Relaxed crystal structures

Na2SrTa2O7 (I4/mmm), relaxed in r2SCANh:
{"group": "I4/mmm", "cell": {"a": 3.942, "c": 20.443}, "sites": [["Na", "4e", 0, 0, 0.1967], ["Sr", "2a", 0, 0, 0], ["Ta", "4e", 0, 0, 0.3964], ["O", "2b", 0, 0, 0.5], ["O", "4e", 0, 0, 0.3065], ["O", "8g", 0, 0.5, 0.0938]]}

SrY2Al2O7 (I4/mmm), relaxed in r2SCANh:
{"group": "I4/mmm", "cell": {"a": 3.685, "c": 19.448}, "sites": [["Y", "4e", 0, 0, 0.1817], ["Sr", "2a", 0, 0, 0], ["Al", "4e", 0, 0, 0.4038], ["O", "2b", 0, 0, 0.5], ["O", "4e", 0, 0, 0.2951], ["O", "8g", 0, 0.5, 0.1057]]}

SrCa2Ge2O7 (I4/mmm), relaxed in r2SCANh:
{"group": "I4/mmm", "cell": {"a": 3.756, "c": 19.227}, "sites": [["Ca", "4e", 0, 0, 0.1858], ["Sr", "2a", 0, 0, 0], ["Ge", "4e", 0, 0, 0.3996], ["O", "2b", 0, 0, 0.5], ["O", "4e", 0, 0, 0.3032], ["O", "8g", 0, 0.5, 0.0995]]}

SrBi2Al2O7 (I4/mmm), relaxed in r2SCANh:
{"group": "I4/mmm", "cell": {"a": 3.73, "c": 20.045}, "sites": [["Bi", "4e", 0, 0, 0.1801], ["Sr", "2a", 0, 0, 0], ["Al", "4e", 0, 0, 0.4071], ["O", "2b", 0, 0, 0.5], ["O", "4e", 0, 0, 0.3023], ["O", "8g", 0, 0.5, 0.1008]]}

SrLa2Al2O7 (I4mm), relaxed in r2SCANh:
{"group": "I4mm", "cell": {"a": 3.771, "c": 20.011}, "sites": [["La", "2a", 0, 0, 0], ["Sr", "2a", 0, 0, 0.1774], ["La", "2a", 0, 0, 0.8123], ["Al", "2a", 0, 0, 0.5935], ["Al", "2a", 0, 0, 0.4015], ["O", "2a", 0, 0, 0.4949], ["O", "2a", 0, 0, 0.6929], ["O", "2a", 0, 0, 0.3018], ["O", "4b", 0, 0.5, 0.0886], ["O", "4b", 0, 0.5, 0.8989]]}

SrLa2Al2O7 (I4/mmm), relaxed in r2SCANh:
{"group": "I4/mmm", "cell": {"a": 3.839, "c": 21.02}, "sites": [["La", "4e", 0, 0, 0.1866], ["Sr", "2a", 0, 0, 0], ["Al", "4e", 0, 0, 0.4163], ["O", "2b", 0, 0, 0.5], ["O", "4d", 0, 0.5, 0.25], ["O", "8g", 0, 0.5, 0.0983]]}
